Relaxed structures: amorphous Zn80In20 oxide

A learned potential made each cell by melting and quenching, and DFT then relaxed it at 0 K.

A cell of the glass, with its volume free (In10O54Zn39), relaxed in r2SCAN+rVV10:
103
Lattice="10.8456 0 0 0 10.8456 0 0 0 10.8456" pbc="T T T"
O 7.949 0.782 0.125
Zn 9.415 3.82 0.479
In 1.487 6.365 0.468
Zn 8.889 7.043 0.452
O 7.926 8.719 0.516
Zn 0.977 9.189 0.511
O 10.638 10.737 0.54
O 3.243 5.174 0.565
In 4.068 1.124 0.881
O 0.501 4.442 0.97
O 2.175 2.032 1.053
Zn 8.887 10.165 1.436
Zn 7.08 1.739 1.562
Zn 6.244 8.716 1.557
O 4.707 10.062 1.572
Zn 2.44 3.862 1.671
Zn 0.922 0.754 1.957
O 8.436 3.152 2.006
O 8.905 6.018 2.142
O 1.74 9.8 2.301
O 5.308 2.04 2.36
Zn 7.495 4.705 2.508
O 1.122 6.815 2.561
Zn 10.624 5.33 2.683
O 5.817 5.422 2.712
O 7.961 0.483 2.869
Zn 3.584 9.31 3.029
O 9.475 9.017 3.247
Zn 4.905 3.845 3.276
O 0.238 1.778 3.389
O 6.712 8.329 3.379
O 2.93 4.075 3.487
Zn 8.44 7.35 3.455
In 0.62 8.632 3.674
In 9.125 1.937 3.904
O 3.67 7.574 3.897
Zn 5.278 1.128 4.133
Zn 5.473 6.906 4.064
Zn 1.365 3.036 4.279
In 2.406 5.972 4.308
O 0.362 4.685 4.382
In 7.762 9.948 4.417
O 4.168 10.427 4.544
O 5.213 2.946 4.949
O 8.059 3.267 4.998
O 8.694 6.436 5.147
O 1.025 7.254 5.337
O 1.272 9.943 5.265
Zn 2.695 0.455 5.445
O 9.165 0.331 5.545
Zn 7.41 4.985 5.571
O 6.425 0.526 5.665
O 5.897 6.097 5.747
O 2.12 2.238 5.852
In 10.488 5.778 6.007
Zn 3.787 3.366 6.148
O 7.157 8.999 6.194
O 2.984 5.126 6.267
Zn 2.133 8.508 6.357
Zn 10.793 10.754 6.37
In 6.701 2.475 6.508
In 5.138 9.703 6.579
Zn 7.953 7.36 6.811
Zn 7.95 10.598 7.204
O 3.379 10.752 7.206
O 3.815 7.988 7.315
O 10.793 4.183 7.448
Zn 5.075 6.466 7.434
Zn 1.116 2.52 7.49
O 7.611 4.272 7.493
O 4.885 2.541 7.608
O 9.731 6.898 7.644
Zn 2.151 4.901 7.914
O 0.367 0.816 8.05
O 8.058 1.587 8.09
Zn 9.146 3.269 8.132
O 1.154 8.939 8.08
O 6.829 7.242 8.365
Zn 4.392 0.901 8.567
O 6.004 10.335 8.57
Zn 1.951 10.613 8.613
O 8.924 9.74 8.715
Zn 2.506 7.697 8.802
Zn 10.291 8.382 8.806
O 2.382 3.194 8.923
Zn 7.125 5.43 9
Zn 10.305 5.629 9.015
O 5.1 5.301 9.12
O 1.385 6.068 9.151
Zn 4.376 3.542 9.26
Zn 6.742 1.121 9.527
Zn 7.022 8.795 9.523
In 9.65 0.66 9.644
O 10.14 2.722 9.864
O 3.262 0.028 10.014
O 8.746 5.33 10.175
O 5.236 2.098 10.293
Zn 1.172 2.97 10.403
O 10.638 7.677 10.705
O 2.51 8.145 10.7
Zn 4.104 9.238 10.663
Zn 4.684 6.197 10.843
O 5.457 7.887 10.806

A cell of the glass, with its volume free (In10O54Zn39), relaxed in r2SCAN+rVV10:
103
Lattice="10.7935 0 0 0 10.7935 0 0 0 10.7935" pbc="T T T"
Zn 5.761 1.514 0.083
O 1.01 8.573 0.218
O 7.399 2.66 0.329
Zn 3.583 3.967 0.306
Zn 7.038 4.565 0.437
O 8.681 5.572 0.359
O 10.298 0.288 0.521
O 5.311 5.215 0.733
In 3.877 9.305 0.779
Zn 1.63 6.602 0.933
O 3.532 7.276 0.876
Zn 7.592 10.431 1.015
O 4.511 2.533 1.172
O 5.599 10.545 1.172
Zn 0.083 2.151 1.287
O 8.224 8.61 1.37
In 10.272 9.043 1.49
O 2.502 4.899 1.608
Zn 3.293 1.131 1.864
Zn 8.036 2.639 2.185
Zn 9.558 5.507 2.19
O 0.105 6.988 2.225
O 9.766 3.509 2.341
O 1.567 1.863 2.476
In 4.212 6.023 2.495
O 3.064 9.92 2.649
O 7.715 0.739 2.674
Zn 5.21 3.113 2.872
Zn 5.798 0.16 3.124
Zn 2.17 3.712 3.068
Zn 7.318 7.989 3.067
O 8.164 6.28 3.247
O 5.431 7.574 3.241
O 10.743 9.783 3.372
O 4.417 1.478 3.622
O 6.961 3.543 3.623
Zn 1.579 0.136 3.684
O 4.096 4.382 3.926
O 2.725 6.853 3.949
Zn 9.094 10.736 3.877
In 0.811 7.786 4.052
Zn 10.097 3.312 4.249
In 3.886 8.643 4.272
O 1.006 4.14 4.504
O 8.063 9.215 4.462
O 5.313 10.041 4.815
O 9.341 1.582 4.904
Zn 7.516 2.147 4.879
In 7.517 5.514 4.967
O 1.999 9.201 5.113
O 1.901 1.094 5.41
Zn 5.065 3.71 5.514
In 4.164 0.922 5.645
O 9.136 4.386 5.61
O 10.545 7.228 5.705
Zn 2.916 6.223 5.766
Zn 9.221 8.544 5.864
Zn 6.611 9.104 5.864
O 6.069 1.885 6.004
In 1.76 3.125 6.116
O 7.474 7.32 6.359
O 4.245 7.535 6.418
O 6.262 4.842 6.462
Zn 10.649 5.476 6.466
O 3.716 2.885 6.679
Zn 9.833 1.288 6.791
In 1.445 10.274 6.811
O 1.79 5.25 6.916
O 10.029 10.142 6.922
O 0.061 2.904 7.281
O 3.684 10.551 7.315
Zn 8.836 3.689 7.424
Zn 5.588 6.425 7.352
O 7.002 10.018 7.511
Zn 6.602 1.163 7.755
Zn 3.601 8.647 7.903
O 8.383 1.958 8.049
Zn 8.277 6.836 8.061
O 9.455 5.34 8.185
Zn 4.454 3.542 8.401
O 1.676 8.841 8.357
O 1.441 0.869 8.5
Zn 8.809 9.894 8.463
O 4.354 5.511 8.676
Zn 2.371 5.331 8.774
Zn 3.52 0.869 8.926
O 5.239 1.844 9.013
Zn 0.96 2.677 9.028
Zn 0.434 7.657 9.206
O 9.351 8.146 9.178
Zn 6.313 9.268 9.159
O 6.714 7.208 9.295
O 2.696 3.445 9.454
O 4.555 8.729 9.611
O 0.962 5.945 9.939
O 7.711 10.711 9.918
Zn 8.781 1.719 10.006
Zn 10.106 4.855 9.995
In 1.127 10.408 10.085
Zn 4.89 6.705 10.205
O 10.358 2.931 10.333
Zn 8.159 7.382 10.657
O 2.996 0.279 10.766

A cell of the glass, with its volume free (In10O54Zn39), relaxed in r2SCAN+rVV10:
103
Lattice="10.8742 0 0 0 10.8742 0 0 0 10.8742" pbc="T T T"
Zn 9.347 0.045 0.029
O 1.645 10.259 0.132
Zn 6.389 0.117 0.168
O 9.756 5.919 0.237
Zn 2.884 6.963 0.195
Zn 5.618 3.947 0.26
O 7.435 4.412 0.405
O 6.148 1.959 0.562
O 9.681 9.136 0.725
O 1.099 7.376 0.807
O 7.095 7.352 0.786
In 3.339 0.217 0.924
Zn 0.586 5.503 1.071
Zn 5.499 8.406 1.074
O 9.402 1.465 1.335
Zn 7.924 2.741 1.327
Zn 0.757 9.152 1.409
Zn 0.366 2.226 1.476
O 4.063 3.695 1.515
O 4.13 7.216 1.594
In 8.192 5.904 1.769
O 6.694 9.854 1.779
O 1.014 4.034 2.217
Zn 8.375 9.002 2.166
O 2.048 1.425 2.262
Zn 5.298 2.084 2.41
O 4.442 0.193 2.658
O 8.873 4.225 2.826
O 7.111 2.094 3.211
Zn 4.782 6.601 3.237
O 8.762 7.402 3.194
Zn 0.866 0.314 3.342
Zn 8.76 1.071 3.264
In 2.854 3.82 3.305
O 0.768 9.284 3.322
O 6.421 5.518 3.734
O 10.486 1.714 3.849
In 6.026 10.112 3.76
O 8.175 10.215 3.916
In 10.6 4.095 3.958
Zn 10.478 7.75 4.017
O 4.305 2.601 4.098
Zn 7.412 3.804 4.099
Zn 3.365 0.86 4.154
O 0.453 6.058 4.248
O 3.664 5.491 4.461
O 5.669 8.11 4.459
Zn 7.419 7.023 4.58
O 1.548 3.533 5.102
O 1.83 0.351 5.248
O 5.009 0.164 5.325
Zn 1.459 9.307 5.299
Zn 5.363 5.088 5.507
Zn 8.923 9.925 5.608
Zn 5.327 2.077 5.721
O 9.519 3.434 5.733
In 1.923 5.943 5.683
O 10.505 8.774 5.749
In 0.192 1.744 5.897
O 6.585 3.535 5.905
O 8.445 6.49 6.138
O 2.576 7.961 6.163
Zn 4.598 8.102 6.155
O 9.315 0.741 6.626
Zn 9.519 5.01 6.839
Zn 2.536 3.144 6.864
Zn 3.808 10.86 6.898
O 5.422 6.43 6.969
O 3.966 1.946 7.142
In 8.057 2.446 7.062
Zn 9.817 7.602 7.212
O 8.045 9.154 7.204
O 0.269 6.025 7.285
O 2.797 4.984 7.359
Zn 7.12 7.273 7.416
O 5.107 9.363 7.592
O 1.017 2.231 7.755
Zn 1.717 8.348 8.022
Zn 6.707 10.37 8.015
O 6.571 1.421 8.065
O 2.493 10.151 8.134
Zn 9.485 10.173 8.231
Zn 4.281 5.736 8.42
O 9.016 3.802 8.458
Zn 1.407 5.539 8.684
O 10.76 8.564 8.698
Zn 4.955 2.201 8.837
O 8.253 6.892 8.926
Zn 10.437 2.699 9.108
O 3.179 7.338 9.129
Zn 4.003 9.14 9.17
In 1.502 0.684 9.319
O 10.225 0.685 9.315
O 4.602 4.099 9.485
Zn 8.465 5.168 9.776
O 7.7 10.153 9.819
O 3.465 1.496 10.052
Zn 7.87 8.277 10.204
O 1.926 5.226 10.428
Zn 10.471 7.646 10.39
O 0.899 2.551 10.501
In 2.831 3.407 10.702
O 4.751 9.827 10.758

A cell of the glass, with its volume free (In10O55Zn40), relaxed in r2SCAN+rVV10:
105
Lattice="10.9648 0 0 0 10.9648 0 0 0 10.9648" pbc="T T T"
Zn 1.544 9.452 0.033
O 3.954 7.474 0.137
O 6.81 6.463 0.213
O 10.899 2.442 0.268
Zn 3.055 3.675 0.328
Zn 6.041 2.966 0.45
Zn 4.652 9.34 0.536
Zn 9.132 1.861 0.737
O 7.96 3.48 0.685
O 9.871 6.412 0.693
O 10.695 9.716 0.794
O 2.026 5.187 0.851
O 2.98 10.125 1.102
O 3.414 2.009 1.332
O 7.817 8.581 1.529
Zn 3.113 6.69 1.625
Zn 9.74 8.221 1.609
Zn 7.545 10.513 1.598
O 5.683 10.334 2.127
In 6.53 7.002 2.253
O 8.958 0.614 2.416
Zn 4.92 1.126 2.411
Zn 10.772 10.83 2.407
O 5.861 2.858 2.479
Zn 9.697 5.771 2.479
Zn 7.684 3.667 2.628
Zn 1.455 4.966 2.739
O 4.689 5.998 2.707
Zn 2.319 1.86 2.863
Zn 2.741 10.059 3.024
O 7.821 5.582 3.086
O 1.968 6.824 3.218
O 0.609 1.354 3.403
O 10.724 4.593 3.491
O 9.848 7.543 3.542
In 4.678 4.095 3.623
O 2.659 3.68 3.726
O 0.905 9.727 3.652
Zn 10.369 2.725 3.848
O 3.695 0.704 3.942
O 8.448 2.79 4.134
Zn 3.755 6.941 4.148
O 3.75 8.858 4.118
O 6.462 7.884 4.187
Zn 8.447 0.791 4.27
In 5.594 9.786 4.356
In 0.681 7.879 4.616
O 6.726 0.404 4.913
In 8.237 7.077 4.878
Zn 0.783 10.958 5.24
O 5.716 4.574 5.305
Zn 1.92 3.062 5.423
Zn 7.45 3.746 5.462
Zn 10.298 4.936 5.541
O 9.771 0.243 5.668
O 10.944 3.141 5.755
Zn 3.847 0.734 5.973
O 0.526 6.342 5.996
O 3.47 6.789 6.032
O 8.466 5.34 6.089
Zn 3.214 8.787 6.143
O 1.959 1.201 6.278
O 1.355 9.209 6.348
O 8.813 8.176 6.508
O 4.724 9.877 6.498
Zn 6.66 1.082 6.748
O 2.851 3.905 6.932
In 5.072 5.793 6.893
O 4.941 1.806 7.107
In 9.969 1.79 7.071
O 8.018 2.582 7.09
Zn 9.007 9.95 7.102
In 1.926 5.71 7.343
Zn 1.969 2.348 7.885
Zn 5.859 9.192 7.939
O 7.299 10.594 7.885
Zn 7.968 4.283 7.992
Zn 8.232 7.123 8.01
O 6.199 7.254 8.035
Zn 1.054 9.641 8.219
O 6.034 4.557 8.297
O 10.346 10.805 8.417
O 0.137 2.611 8.543
O 3.564 6.112 8.631
In 4.684 3.016 8.739
O 8.854 5.533 9.063
O 0.809 5.511 9.185
O 8.991 8.303 9.503
Zn 6.694 0.261 9.645
O 2.789 2.609 9.61
O 1.105 8.163 9.614
O 1.927 10.893 9.601
Zn 10.446 6.926 9.767
Zn 0.488 1.169 9.87
In 5.249 6.153 9.868
O 5.878 9.401 10.016
Zn 0.294 3.923 10.051
Zn 2.272 6.617 10.087
Zn 9.567 10.075 10.083
O 5.37 1.518 10.222
Zn 3.353 0.887 10.644
Zn 7.392 8.29 10.565
O 4.817 4.255 10.684
O 8.23 0.335 10.824
Zn 8.373 5.266 10.923

A cell of the glass, with its volume free (In10O55Zn40), relaxed in r2SCAN+rVV10:
105
Lattice="10.9608 0 0 0 10.9608 0 0 0 10.9608" pbc="T T T"
O 0.993 1.883 0.002
O 8.848 2.478 0.162
O 6.359 0.525 0.308
Zn 2.952 2.908 0.532
O 9.655 10.617 0.507
O 5.219 6.113 0.81
Zn 9.683 6.375 0.774
O 4.198 9.25 0.835
Zn 5.769 8.02 0.86
O 1.312 9.492 1.065
Zn 1.578 0.445 1.299
O 3.463 1.185 1.29
In 0.097 3.22 1.37
Zn 6.856 5.151 1.367
Zn 1.58 6.015 1.43
O 7.248 9.196 1.681
O 2.013 4.122 1.813
Zn 8.14 2.867 2.086
O 8.201 6.348 2.092
O 10.907 6.804 2.274
Zn 6.62 10.96 2.27
Zn 9.861 0.062 2.376
Zn 4.221 6.146 2.42
O 2.706 7.345 2.463
O 0.409 1.354 2.598
O 6.504 3.714 2.64
O 8.193 1.031 2.815
O 9.718 3.827 2.817
Zn 3.999 9.048 2.826
In 0.991 8.487 3.033
Zn 7.415 7.895 3.102
O 5.434 7.686 3.183
Zn 3.787 0.843 3.282
Zn 2.61 3.802 3.634
Zn 9.433 6.025 3.602
O 5.273 10.654 3.589
O 2.46 10.031 3.679
O 10.557 10.011 3.905
O 4.114 5.031 3.951
O 2.751 1.985 4.349
In 1.115 0.632 4.554
Zn 10.604 3.662 4.558
In 5.817 4 4.656
O 8.438 7.642 4.699
In 8.515 1.272 4.829
Zn 4.686 6.926 4.843
O 1.379 4.359 5.002
O 0.834 7.846 5.146
O 9.86 5.29 5.317
Zn 9.907 8.748 5.317
O 10.442 1.843 5.437
O 7.371 2.858 5.487
Zn 2.372 8.951 5.549
In 5.737 9.994 5.604
O 7.784 10.591 5.68
O 5.982 5.824 5.774
O 4.182 8.508 5.78
Zn 0.965 6.071 5.966
Zn 7.405 7.093 6.265
Zn 2.565 3.707 6.39
O 4.514 3.545 6.47
O 1.774 10.609 6.464
O 4.931 0.442 6.83
Zn 9.389 5.162 7.132
Zn 4.472 5.499 7.082
O 6.636 8.707 7.129
O 2.58 5.705 7.193
Zn 10.666 2.351 7.32
Zn 7.525 2.881 7.323
O 9.814 9.081 7.255
Zn 8.089 10.027 7.54
Zn 3.37 10.647 7.647
Zn 4.768 2.12 7.758
O 1.341 3.257 7.85
Zn 0.39 10.199 7.766
O 0.002 6.027 7.898
O 7.858 6.049 7.888
O 9.207 3.404 8.09
Zn 10.494 7.726 8.519
Zn 5.357 8.195 8.484
O 0.075 0.924 8.582
O 6.321 2.924 8.801
O 5.087 6.217 8.775
Zn 6.502 4.89 8.927
In 1.513 5.099 9.024
O 8.164 0.227 9.098
O 3.56 1.178 9.101
O 3.923 9.404 9.087
Zn 1.78 1.9 9.163
O 0.936 8.972 9.244
Zn 7.876 6.95 9.603
O 3.143 3.955 9.936
Zn 9.225 4.068 9.954
O 6.611 8.331 10.042
Zn 7.264 1.791 10.077
Zn 9.994 1.097 10.161
Zn 4.083 5.577 10.329
O 9.486 7.808 10.324
O 7.677 5.148 10.502
In 2.601 8.531 10.516
O 2.273 6.503 10.555
In 4.434 0.061 10.652
In 7.836 9.859 10.724
O 10.786 4.843 10.843
Zn 10.773 9.188 10.851

A cell of the glass, with its volume free (In10O55Zn40), relaxed in r2SCAN+rVV10:
105
Lattice="10.9035 0 0 0 10.9035 0 0 0 10.9035" pbc="T T T"
Zn 8.239 6.406 0.228
Zn 6.847 0.416 0.263
O 3.961 5.602 0.29
O 1.374 7.175 0.359
In 8.702 2.955 0.592
O 5 3.185 0.766
O 2.16 3.066 0.85
Zn 0.652 0.587 1.127
O 7.607 4.713 1.085
O 9.604 7.527 1.12
Zn 2.542 8.636 1.091
O 2.519 10.698 1.176
Zn 5.025 6.85 1.337
Zn 3.493 4.234 1.638
O 7.389 1.649 1.683
O 10.261 2.247 1.847
O 7.065 9.734 1.819
Zn 0.261 6.599 1.923
Zn 8.913 9.165 1.943
O 4.252 8.453 2.08
O 10.393 10.449 2.297
Zn 5.839 2.744 2.415
Zn 0.951 3.193 2.441
Zn 3.212 0.599 2.878
O 6.132 6.53 2.945
Zn 6.685 0.31 3.025
O 0.461 5 3.019
Zn 7.488 5.113 2.963
Zn 6.085 8.483 2.993
O 1.419 7.896 3.056
Zn 9.45 1.176 3.233
O 5.045 1.202 3.548
O 3.446 4.67 3.462
O 1.957 1.96 3.611
Zn 0.18 9.256 3.739
Zn 3.274 8.466 3.757
O 9.026 8.643 3.878
O 6.333 3.785 3.971
Zn 5.048 5.506 4.298
In 1.952 6.005 4.311
O 8.012 0.595 4.417
O 3.062 10.242 4.384
O 8.617 5.315 4.566
Zn 3.046 3.114 4.752
O 10.094 2.319 4.865
O 3.678 6.994 4.939
Zn 9.316 7.081 4.862
O 5.948 8.964 4.926
In 10.443 4.364 5.037
Zn 0.841 1.336 5.138
Zn 5.916 2.223 5.316
O 0.219 6.579 5.326
In 7.877 9.601 5.332
O 0.26 10.284 5.381
Zn 4.682 10.438 5.426
O 1.617 4.225 5.596
Zn 7.327 4.557 5.828
O 4.356 3.225 6.116
O 5.885 5.75 6.142
Zn 2.132 10.184 6.164
Zn 8.83 1.564 6.257
O 2.183 1.35 6.605
O 7.408 2.821 6.601
In 4.933 7.568 6.614
O 5.448 0.72 6.702
O 9.189 8.038 6.706
O 3.69 9.229 6.922
O 8.101 10.644 7.095
O 10.317 4.707 7.242
Zn 10.752 6.687 7.212
In 10.161 9.895 7.277
Zn 1.34 4.186 7.442
Zn 4.673 4.679 7.395
Zn 4.011 1.813 7.491
O 10.23 1.17 7.665
O 6.294 8.489 8.022
O 3.945 6.328 8.145
O 1.192 9.91 8.077
Zn 6.323 10.522 8.05
Zn 8.066 7.967 8.381
Zn 2.583 8.591 8.377
In 1.288 1.055 8.491
Zn 6.896 2.735 8.484
O 1.09 7.199 8.568
Zn 9.223 4.798 8.819
O 4.975 3.344 8.862
O 7.357 4.547 9.015
O 2.029 4.072 9.161
O 3.238 1.156 9.254
Zn 9.421 0.658 9.44
O 9.141 6.746 9.354
O 9.476 9.546 9.376
In 2.564 6.115 9.729
Zn 5.449 8.369 9.835
O 7.86 1.667 9.889
O 5.7 10.431 9.963
In 10.665 7.984 10.126
O 3.497 8.637 10.102
O 0.23 1.307 10.279
Zn 3.583 2.787 10.255
In 5.876 4.758 10.428
Zn 3.748 10.621 10.449
Zn 0.722 3.312 10.503
O 10.005 4.214 10.487
O 6.351 6.923 10.752
